Relaxed structures: Be3Zn on amorphous HfO2

The learned potential PET-MAD made the oxide and the electrode by melting and quenching. DFT then relaxed the atoms toward forces of 0.1 eV/Å.

A periodic stack of oxide and electrode (Be92Hf42O84Zn31), relaxed in r2SCAN:
249
Lattice="10.5 0 0 0 10.5 0 0 0 26.4551" pbc="T T T"
O 9.26 0.737 0.021
Hf 5.45 4.699 0.015
O 8.845 8.703 0.115
O 4.505 0.605 0.226
Hf 3.046 2.251 0.258
Hf 2.935 7.453 0.309
O 1.082 1.75 0.661
Hf 7.174 7.517 0.674
O 8.641 3.23 0.878
O 8.924 6.353 1.015
O 1.252 6.716 1.245
O 6.976 10.485 1.152
O 5.335 3.072 1.379
O 3.798 6.031 1.481
O 5.42 8.106 1.632
O 2.976 9.085 1.553
Hf 7.152 2.066 1.709
O 2.864 3.702 1.688
O 6.569 5.652 1.667
O 0.49 9.83 1.741
Hf 4.882 10.109 1.914
Hf 8.988 9.825 2.027
Hf 8.757 4.803 2.235
O 3.173 1.154 2.336
O 0.186 4.104 2.448
Hf 1.961 5.375 2.579
O 7.85 8.193 2.572
O 8.581 1.104 2.871
Hf 5.184 6.352 3.013
O 5.703 1.228 3.14
O 7.452 3.468 3.081
Hf 4.182 2.846 3.172
Hf 1.952 10.197 3.16
O 4.167 9.778 3.888
O 0.798 1.152 4.014
O 5.318 4.535 3.99
O 3.271 6.518 3.958
O 9.45 9.467 3.99
O 2.587 3.893 4.11
O 8.406 5.693 4.131
Hf 0.627 3.09 4.215
O 0.776 5.636 4.309
O 5.844 7.534 4.499
Hf 7.904 8.132 4.553
Hf 8.818 0.854 4.883
O 9.27 2.999 4.918
O 1.883 8.949 4.877
O 3.957 1.949 5.008
Hf 7.136 4.057 5.019
O 7.214 9.965 5.066
Hf 3.831 8.214 5.24
Hf 5.416 0.555 5.301
O 7.027 1.99 5.464
Hf 2.59 5.245 5.773
Hf 9.916 5.597 5.872
O 9.353 7.564 5.899
O 0.891 3.936 6.111
O 9.925 10.487 6.32
Hf 0.49 8.728 6.442
Be 3.832 2.568 6.454
O 3.943 6.668 6.504
O 4.732 9.485 6.472
O 8.061 5.082 6.551
O 1.168 6.51 6.685
Be 6.593 2.331 6.956
Be 5.245 3.828 7.426
Be 1.315 3.459 7.56
Be 7.129 4.627 7.667
Be 4.412 6.031 7.809
Be 9.679 0.145 7.861
Be 4.991 9.938 7.912
Be 4.959 1.647 7.959
Be 1.407 5.896 8.187
Be 3.264 4.184 8.267
Be 6.806 0.694 8.423
Be 2.783 1.968 8.376
Zn 1.78 10.19 8.454
Be 0.531 1.855 8.785
Be 9.949 8.719 8.905
Be 6.762 2.96 8.971
Zn 9.967 4.033 9.081
Be 8.629 1.609 9.203
Be 5.389 4.876 9.226
Be 1.461 7.947 9.175
Be 8.281 9.962 9.3
Be 4.529 2.913 9.61
Be 3.052 6.157 9.692
Zn 10.09 6.477 9.743
Be 1.896 3.382 9.778
Zn 3.805 8.453 9.764
Be 6.097 9.496 9.776
Be 5.631 6.899 9.9
Be 10.318 0.179 9.953
Zn 4.023 0.536 9.964
Zn 7.672 5.272 10.072
Zn 7.931 7.853 10.124
Be 1.741 1.19 10.412
Be 6.433 1.485 10.439
Be 10.371 2.264 10.835
Be 1.756 9.58 10.835
Be 8.139 3.003 10.904
Be 3.784 4.396 10.916
Be 10.361 8.575 10.965
Be 5.975 3.631 11.098
Be 1.843 7.5 11.273
Be 9.663 4.581 11.538
Be 1.824 5.259 11.474
Zn 8.527 0.487 11.559
Be 6.027 8.21 11.583
Zn 3.994 6.662 11.768
Be 4.548 2.133 11.909
Be 0.572 0.379 12.075
Be 0.092 6.636 12.147
Zn 5.535 10.42 12.135
Zn 1.977 2.83 12.16
Be 2.918 0.541 12.256
Be 6.793 2.051 12.472
Zn 8.379 8.403 12.624
Be 7.649 4.148 12.682
Zn 6.289 6.172 12.694
Be 0.967 8.734 12.804
Zn 9.517 2.467 13.005
Be 3.207 8.686 13.028
Be 0.545 4.681 13.22
Be 1.912 6.71 13.305
Zn 8.857 5.976 13.45
Zn 5.386 3.741 13.46
Be 5.508 8.685 13.725
Zn 2.956 4.626 13.782
Be 7.684 0.544 13.876
Be 1.812 10.294 14.004
Zn 9.94 10.361 14.035
Be 4.016 6.878 14.069
Be 4.104 10.412 14.171
Be 5.722 1.442 14.257
Zn 2.826 1.835 14.404
Be 7.501 2.707 14.459
Be 9.248 4.026 14.709
Zn 10.178 7.841 14.658
Be 7.008 4.877 14.8
Be 2.062 8.259 14.972
Zn 7.784 8.923 15.076
Zn 0.613 5.605 15.244
Be 4.737 5.105 15.255
Zn 5.955 7.059 15.423
Be 4.086 8.618 15.366
Be 9.286 1.886 15.482
Zn 0.912 3.188 15.545
Be 5.739 10.074 15.614
Be 0.738 0.909 15.897
Be 7.205 1.131 15.911
Be 2.649 10.31 15.906
Be 4.498 1.352 16.001
Be 5.649 3.242 15.979
Be 3.387 3.386 16.049
Be 3.24 6.609 16.017
Zn 8.528 6.245 16.05
Be 9.291 10.39 16.315
Be 0.695 9.335 16.362
Zn 7.93 3.506 16.709
Be 6.354 5.259 16.934
Be 1.028 7.112 16.865
Be 9.111 8.418 17.093
Be 2.611 8.556 17.083
Be 1.98 4.926 17.191
Be 7.396 9.787 17.206
Be 4.248 4.865 17.355
Zn 5.054 8.047 17.593
Be 6.076 0.901 17.71
Be 8.254 1.175 17.769
Zn 10.124 4.468 17.75
Be 1.748 0.029 17.852
Zn 4.038 10.423 17.874
Zn 1.407 2.495 18.019
Be 7.375 7.235 17.961
Be 3.068 6.594 18.143
Zn 4.379 2.454 18.199
Be 9.537 6.683 18.259
Be 0.429 8.616 18.469
Be 7.783 4.798 18.677
Be 5.474 6.03 18.833
Be 2.992 4.09 19.022
Be 1.116 6.157 18.96
Be 6.129 9.561 19.006
O 8.934 1.628 19.056
Be 3.252 8.602 19.144
Be 2.604 1.227 19.442
O 10.496 9.191 19.883
Hf 10.416 0.694 20.035
O 7.406 4.071 20.077
Hf 7.362 2.04 20.347
O 5.414 5.986 20.425
O 6.091 9.442 20.543
O 2.943 4.408 20.588
O 1.272 6.116 20.574
Hf 3.476 6.457 20.726
O 3.429 8.519 20.682
O 5.441 1.515 20.922
Hf 10.202 7.434 20.853
O 2.827 0.982 20.996
O 8.25 7.696 21.122
O 8.438 0.291 21.166
O 9.908 2.656 21.326
Hf 0.756 4.17 21.3
Hf 7.292 5.797 21.328
Hf 3.908 2.768 21.367
Hf 4.384 10.176 21.448
O 9.442 5.466 21.627
O 0.439 0.472 22.011
Hf 7.338 9.16 22.079
O 7.373 2.163 22.464
O 2.128 2.969 22.539
O 0.586 8.044 22.484
O 6.474 7.221 22.686
O 4.607 4.017 22.83
Hf 9.258 1.361 22.884
O 3.387 6.671 22.869
O 7.337 4.724 23.034
O 5.498 9.491 23.088
O 2.904 9.715 23.073
Hf 1.952 1.037 23.194
O 4.193 1.37 23.188
O 0.849 4.916 23.166
Hf 9.284 5.035 23.722
Hf 2.039 7.957 23.707
O 8.399 10.079 23.667
Hf 6.106 2.98 23.816
O 9.22 2.978 24.212
Hf 2.759 4.623 24.201
Hf 5.373 7.3 24.305
O 0.252 1.058 24.437
O 9.256 6.896 24.372
Hf 4.516 10.464 24.712
O 6.322 1.093 24.856
O 1.808 6.374 25.127
O 3.799 8.467 25.137
O 2.551 0.639 25.231
O 4.184 5.841 25.261
O 4.205 3.325 25.352
O 1.734 3.396 25.405
O 6.782 3.735 25.483
O 6.313 8.817 25.497
Hf 7.69 10.278 25.52
O 6.541 6.333 25.632
O 1.105 8.617 25.568
O 10.095 4.885 25.703
Hf 10.212 2.911 25.98
Hf 10.29 6.893 26.04
Hf 0.71 0.012 26.191

A periodic stack of oxide and electrode (Be92Hf42O84Zn31), relaxed in r2SCAN:
249
Lattice="10.5 0 0 0 10.5 0 0 0 26.8266" pbc="T T T"
Hf 6.09 3.753 0.022
Hf 4.42 9.748 0.052
Hf 1.138 1.002 0.432
Hf 10.457 8.216 0.515
Hf 7.784 0.723 0.655
O 7.835 4.932 0.65
O 5.94 1.889 0.882
O 9.661 1.58 0.997
O 0.085 4.291 1.135
O 1.135 9.665 1.321
O 1.546 7.249 1.413
O 8.902 9.497 1.401
O 6.216 9.975 1.396
O 2.479 4.894 1.75
O 6.973 7.056 1.794
O 3.936 8.912 1.828
O 9.691 6.976 1.918
O 5.676 4.343 2.005
O 1.456 1.991 2.149
Hf 9.995 2.842 2.64
Hf 0.852 5.644 2.628
O 7.795 2.839 2.747
Hf 7.457 5.135 2.746
O 4.047 0.991 2.834
Hf 5.531 2.468 2.801
Hf 2.251 8.66 2.824
Hf 8.314 8.215 2.867
Hf 5.309 9.849 3.232
O 9.411 4.728 3.335
O 9.547 1.334 3.908
Hf 2.47 1.99 3.854
O 1.152 3.685 3.938
O 1.681 10.326 3.912
O 6.365 1.047 3.956
O 1.387 7.169 3.989
O 7.008 9.119 4.094
O 7.927 6.559 4.193
O 4.195 3.082 4.258
O 3.982 8.711 4.34
O 9.663 8.792 4.503
O 6.908 4.168 4.683
Hf 7.804 2.158 4.944
Hf 0.143 0.206 5.136
O 4.976 5.982 5.528
O 1.384 1.745 5.619
Hf 8.568 5.252 5.655
O 0.121 5.532 5.741
O 9.297 3.318 5.786
Hf 0.483 7.518 5.809
Hf 4.984 4.056 5.917
Hf 7.993 8.96 6.009
O 8.593 0.485 6.093
Hf 4.312 7.692 6.089
Hf 0.924 3.708 6.22
O 2.9 4.193 6.176
O 6.332 2.367 6.374
O 6.043 8.681 6.419
O 2.324 7.791 6.459
O 8.892 7.179 6.562
O 0.216 9.411 6.685
Be 8.59 0.554 7.674
Be 2.994 4.362 7.753
Be 6.638 2.244 7.87
Be 6.294 8.62 7.94
Be 8.446 7.058 8.112
Be 2.371 7.864 8.08
Be 0.527 9.597 8.201
Zn 2.946 1.97 8.429
Zn 7.555 4.649 8.452
Be 3.797 6.21 8.736
Be 8.128 9.23 8.729
Zn 5.063 3.948 8.826
Be 1.661 5.714 8.764
Be 1.301 3.511 8.974
Zn 10.007 4.929 8.963
Be 2.809 10.083 9.001
Zn 9.268 2.444 9.103
Be 4.357 8.236 9.056
Be 0.956 1.084 9.168
Zn 6.156 6.684 9.239
Be 7.342 0.661 9.348
Zn 0.171 7.486 9.399
Zn 4.914 1.073 9.521
Be 9.554 0.08 9.629
Be 6.148 9.336 9.831
Be 3.069 4.628 9.941
Be 6.769 2.713 10.073
Zn 8.458 6.368 10.429
Be 0.969 9.679 10.352
Zn 2.578 7.058 10.707
Be 4.68 5.896 10.831
Be 7.976 9.78 10.818
Be 6.552 4.772 10.885
Be 1.171 5.104 10.883
Be 2.481 0.513 11.068
Be 4.68 3.514 11.077
Be 8.606 3.768 11.064
Zn 4.261 9.39 11.099
Zn 2.41 2.871 11.156
Be 6.343 0.44 11.415
Be 8.392 1.379 11.377
Zn 0.236 1.754 11.408
Be 9.783 10.012 11.7
Be 6.466 8.708 11.848
Be 0.53 7.999 12.031
Be 4.359 1.17 12.054
Be 3.141 4.974 12.05
Be 6.511 6.523 12.301
Zn 9.944 5.339 12.429
Zn 8.587 7.912 12.365
Zn 6.463 2.662 12.527
Be 1.137 10.138 12.53
Be 5.261 4.805 12.706
Be 7.626 4.749 12.809
Be 2.331 1.503 13.021
Be 3.883 3.127 13.028
Zn 4.133 7.333 12.982
Be 3.178 9.964 13.049
Be 8.946 3.037 13.114
Be 7.894 10.066 13.089
Be 1.687 6.22 13.227
Be 5.322 9.765 13.247
Be 9.852 0.955 13.406
Be 10.075 9.329 13.614
Be 6.595 8.122 13.836
Be 10.201 7.199 14.047
Be 1.573 8.277 14.08
Zn 0.809 2.743 14.232
Be 3.624 4.946 14.153
Be 8.007 6.4 14.288
Zn 4.572 1.006 14.46
Be 5.225 3.439 14.611
Zn 1.574 0.083 14.695
Be 7.555 3.772 14.711
Be 6.039 5.546 14.665
Be 8.509 8.522 14.782
Be 3.085 2.683 15.02
Zn 9.825 4.836 14.994
Be 9.004 0.055 15.171
Be 9.172 2.281 15.176
Be 2.994 6.745 15.229
Be 6.793 9.694 15.4
Zn 4.526 8.92 15.479
Be 10.476 8.789 15.607
Zn 6.991 1.6 15.698
Be 6.986 7.412 15.795
Be 0.952 6.923 15.889
Zn 1.795 4.708 15.957
Be 4.091 4.471 16.165
Be 7.649 5.462 16.311
Be 9.213 7.069 16.268
Be 2.114 8.813 16.326
Be 6.224 3.916 16.36
Be 3.248 0.61 16.456
Be 4.726 2.278 16.469
Be 0.03 3.132 16.809
Zn 0.468 0.358 16.853
Be 8.285 3.473 16.904
Be 5.567 0.221 16.987
Be 8.762 9.239 16.96
Zn 5.327 6.324 17.129
Be 2.569 2.609 17.241
Be 10.218 5.381 17.305
Zn 6.502 8.468 17.739
Zn 8.849 1.372 17.773
Zn 2.884 7.06 17.772
Be 0.197 8.08 17.762
Be 6.419 2.199 18.077
Zn 3.97 9.39 18.118
Be 1.343 4.061 18.233
Be 4.347 1.288 18.437
Be 6.43 4.428 18.376
Be 2.245 0.507 18.466
Be 0.779 2.059 18.61
Zn 3.609 4.804 18.609
Be 9.741 3.72 18.743
Be 8.747 8.282 18.83
Be 1.055 6.132 19.012
Be 0.069 10.316 19.122
Be 1.97 8.823 19.173
Be 6.294 10.174 19.16
Be 2.849 2.678 19.399
Be 5.046 3.175 19.502
O 7.051 5.326 19.467
O 9.401 3.939 20.282
Hf 6.799 7.053 20.375
O 8.695 7.97 20.365
O 0.717 6.077 20.511
O 6.588 9.943 20.656
O 10.29 10.238 20.708
Hf 0.855 3.958 20.838
O 4.937 7.305 20.837
O 1.923 8.706 20.809
Hf 7.5 3.816 20.894
O 7.635 1.752 20.99
O 2.745 2.655 20.985
Hf 1.768 0.72 21.086
O 5.375 3.282 21.084
Hf 0.091 7.837 21.173
O 3.868 10.481 21.314
Hf 5.551 1.173 21.447
Hf 8.473 0.037 21.701
Hf 3.771 8.522 21.726
O 7.26 5.78 21.934
O 0.596 2.283 22.044
O 1.998 4.803 22.425
Hf 3.737 3.715 22.464
O 10.177 6.321 22.895
O 4.537 1.94 23.046
O 7.543 3.49 22.952
O 0.096 8.743 23.024
O 8.082 8.925 23.011
O 6.731 0.562 23.079
O 1.918 0.26 23.157
O 9.305 0.891 23.3
O 4.736 5.364 23.34
O 2.629 7.55 23.307
O 4.905 8.634 23.412
Hf 6.722 5.146 23.788
Hf 1.402 5.954 23.941
Hf 0.686 1.829 24.032
O 2.576 2.918 24.094
Hf 9.135 7.546 24.113
Hf 7.845 1.954 24.316
O 6.942 7.219 24.308
Hf 6.543 9.391 24.336
Hf 1.588 9.203 24.391
O 9.612 2.985 24.539
Hf 4.369 7.07 24.797
O 5.938 3.074 24.873
Hf 4.152 1.972 25.083
O 8.396 5.473 25.1
O 5.198 0.243 25.252
O 0.51 7.683 25.296
O 0.563 0.109 25.443
O 2.921 5.837 25.418
O 0.566 5.067 25.497
O 7.757 0.152 25.602
O 3.181 8.648 25.644
O 5.692 5.601 25.84
O 1.1 2.672 26.136
O 8.706 7.981 26.101
O 5.666 8.246 26.093
Hf 9.471 4.073 26.248
O 7.884 2.661 26.327
O 3.099 0.794 26.578
O 3.991 3.429 26.551
Hf 7.186 6.794 26.596
Hf 2.205 4.38 26.73

A periodic stack of oxide and electrode (Be92Hf42O84Zn31), relaxed in r2SCAN:
249
Lattice="10.5 0 0 0 10.5 0 0 0 26.9546" pbc="T T T"
O 9.603 0.079 0.031
O 6.803 0.813 0.001
Hf 2.741 1.812 0.215
O 3.846 3.571 0.237
Hf 8.178 5.398 0.21
O 1.278 5.828 0.443
Hf 6.237 2.764 0.651
O 8.23 3.366 0.739
Hf 5.248 10.215 0.716
Hf 5.572 6.834 0.928
O 1.194 8.416 0.935
O 4.074 8.519 1.036
O 9.23 8.091 1.245
O 6.669 8.691 1.154
O 3.738 6.068 1.291
O 4.634 1.574 1.538
O 1.979 0.474 1.556
Hf 10.261 3.332 1.556
O 9.634 5.247 1.637
Hf 0.042 9.932 1.763
O 1.839 3.073 1.971
O 7.214 6.125 2.003
Hf 0.35 6.831 2.142
O 5.525 4.048 2.246
Hf 3.534 4.349 2.284
O 10.169 1.514 2.407
O 7.013 2.081 2.638
O 8.627 10.003 2.788
O 5.407 10.112 2.777
Hf 7.684 8.138 2.925
O 2.183 7.543 3.114
O 5.504 7.554 3.307
Hf 3.896 8.761 3.252
Hf 1.964 1.356 3.461
Hf 7.147 4.396 3.502
Hf 5.313 1.501 3.659
O 0.914 5.322 3.682
O 9.389 7.239 3.662
Hf 8.555 1.27 3.764
O 3.587 2.72 3.807
O 0.861 10.049 3.803
O 9.015 3.474 3.863
O 3.791 5.328 4.055
O 3.531 0.154 4.27
O 7.224 5.96 4.689
O 0.895 2.224 4.826
O 5.955 3.424 4.763
O 6.777 0.831 4.932
Hf 2.255 6.613 4.9
O 7.392 8.539 4.897
Hf 0.258 4.023 5.134
O 3.753 8.029 5.214
O 9.279 0.445 5.428
Hf 4.167 3.935 5.591
Hf 5.775 7.285 5.602
O 0.682 7.634 5.594
Hf 8.905 6.931 5.671
Hf 0.334 9.653 5.77
O 2.12 4.777 5.888
O 4.033 1.991 6.323
O 9.606 5.17 6.303
O 4.998 5.565 6.536
Hf 7.618 10.127 6.466
Hf 3.885 10.476 6.513
O 9.18 8.692 6.613
O 5.6 9.303 6.6
O 1.877 0.009 6.661
O 7.243 7.018 6.994
Be 2.088 4.627 7.442
Be 3.387 2.405 7.748
Be 9.983 4.742 7.825
Be 4.814 5.325 8.079
Be 1.754 0.599 8.184
Be 9.548 8.639 8.214
Be 5.712 9.758 8.279
Be 1.012 3.061 8.379
Be 7.501 7.306 8.475
Zn 9.614 0.358 8.63
Zn 8.987 2.733 8.611
Zn 1.262 7.946 8.716
Be 3.066 6.443 8.785
Be 7.65 9.518 8.941
Be 3.971 0.51 9.029
Be 7.128 1.067 9.051
Be 3.238 4.206 9.14
Be 1.177 5.437 9.127
Zn 3.722 8.657 9.143
Be 9.852 6.682 9.311
Zn 5.135 2.579 9.488
Zn 8.238 4.998 9.493
Be 2.557 2.021 9.656
Be 0.459 1.605 10.014
Be 4.878 6.614 10.009
Be 6.255 8.362 9.957
Be 8.45 8.152 10.156
Be 5.916 4.654 10.268
Be 7.299 2.945 10.392
Be 1.432 3.659 10.439
Be 2.445 0.042 10.557
Be 8.759 1.304 10.741
Be 5.036 9.926 10.76
Be 6.876 6.562 10.914
Be 7.37 9.934 10.873
Be 0.213 5.302 11.02
Zn 10.247 9.779 11.001
Zn 2.621 5.905 11.085
Be 9.898 3.229 11.239
Be 6.625 1.224 11.463
Zn 2.199 8.457 11.501
Be 1.793 1.942 11.701
Zn 9.267 6.84 11.725
Zn 3.516 3.542 11.756
Be 7.464 4.63 11.785
Be 5.429 8.015 11.873
Zn 4.142 1.153 12.077
Be 5.904 3.139 12.095
Be 8.151 2.585 12.42
Zn 5.169 5.559 12.391
Be 7.675 8.369 12.445
Be 10.322 1.352 12.469
Be 8.297 0.216 12.598
Be 1.166 3.988 12.578
Be 9.438 4.796 12.729
Be 6.174 9.92 12.658
Be 1.868 0.108 12.772
Be 3.972 9.405 12.931
Be 3.611 7.247 13.05
Zn 1.012 6.395 13.101
Be 7.535 6.277 13.189
Zn 10.291 9.555 13.586
Be 3.12 5.096 13.659
Be 1.488 2.125 13.828
Be 2.068 8.694 13.906
Zn 6.571 1.625 13.958
Be 6.033 8 13.988
Be 7.818 4.034 14.066
Be 10.06 3.408 14.179
Be 8.705 7.694 14.504
Be 7.819 9.794 14.517
Zn 9.159 1.249 14.583
Zn 5.066 3.864 14.602
Be 1.419 4.365 14.802
Be 4.655 6.31 14.795
Zn 3.05 0.308 14.922
Be 9.43 5.418 14.877
Be 2.442 6.783 14.878
Be 3.964 8.36 14.953
Be 0.399 7.697 15.116
Zn 5.55 10.041 15.248
Zn 7.031 5.874 15.418
Be 2.967 2.625 15.623
Be 9.608 9.254 15.74
Be 5.08 1.807 15.832
Zn 0.673 2.28 15.982
Be 8.888 3.09 16.049
Be 3.209 4.998 16.014
Be 2.155 8.508 16.123
Be 5.623 7.748 16.231
Be 7.203 1.058 16.324
Be 6.663 3.3 16.379
Be 10.496 4.521 16.499
Be 9.376 6.981 16.658
Be 3.656 7.095 16.677
Zn 7.672 9.051 16.806
Be 5.228 5.67 16.944
Zn 1.413 6.317 17.1
Zn 1.605 0.113 17.18
Zn 9.504 0.711 17.166
Be 0.407 8.492 17.267
Be 3.836 9.274 17.268
Be 3.86 1.008 17.412
Zn 8.433 4.816 17.51
Zn 4.278 3.416 17.64
Be 7.117 6.761 17.609
Be 5.745 10.194 17.686
Zn 1.785 3.842 17.819
Be 5.908 1.865 17.935
Be 7.959 2.432 17.946
Be 10.108 3.005 18.036
Be 3.434 5.573 18.222
Be 5.057 7.326 18.434
Be 7.466 0.435 18.629
Be 6.389 3.971 18.734
Zn 2.522 7.985 18.758
Be 0.11 7.37 18.929
Be 6.815 8.521 18.935
Zn 0.163 9.868 19.122
Be 2.603 10.461 19.242
Be 4.599 9.269 19.429
Be 9.178 1.337 19.588
Hf 7.927 6.173 20.037
O 10.007 6.476 19.976
O 6.799 4.378 20.144
Hf 1.052 2.141 20.163
O 7.691 8.334 20.331
O 2.77 1.002 20.38
Be 8.601 9.692 20.36
O 4.841 9.825 20.897
O 9.709 1.962 21.017
O 1.362 3.845 21.204
O 6.226 6.394 21.363
O 4.444 3.135 21.634
Hf 0.496 5.778 21.624
Hf 5.996 8.341 21.632
Hf 4.275 1.078 21.841
O 8.937 5.502 21.931
O 8.835 10.069 21.869
Hf 5.968 4.489 22.027
O 2.478 5.937 22.229
Hf 8.374 1.461 22.515
O 6.372 1.058 22.635
O 7.468 3.354 22.63
O 2.377 9.369 22.668
Hf 2.747 3.845 22.804
O 0.371 7.52 22.76
O 2.612 1.803 22.966
O 7.366 8.305 23.145
O 4.737 7.731 23.221
Hf 2.651 7.599 23.4
Hf 9.522 8.864 23.354
O 4.498 4.75 23.506
O 0.43 4.755 23.531
O 4.435 0.192 23.698
Hf 8.776 4.548 23.659
O 9.464 2.603 23.982
O 6.938 5.511 24.03
O 0.218 10.395 24.024
Hf 2.486 0.045 24.268
O 8.159 0.489 24.512
Hf 6.256 7.369 24.58
Hf 6.07 0.743 24.743
O 2.636 3.82 24.938
O 1.999 6.467 25.052
O 9.112 8.3 25.188
O 2.704 8.781 25.253
Hf 10.044 1.243 25.357
O 5.774 2.701 25.43
Hf 4.647 4.46 25.473
Hf 0.941 4.851 25.531
O 9.368 5.186 25.57
O 6.195 9.288 25.584
O 1.545 1.15 25.72
O 4.659 6.595 25.891
O 4.048 0.602 26.207
O 7.221 7.048 26.416
O 0.3 3.054 26.638
Hf 8.135 9.127 26.635
Hf 2.589 7.414 26.813
O 6.215 4.784 26.883
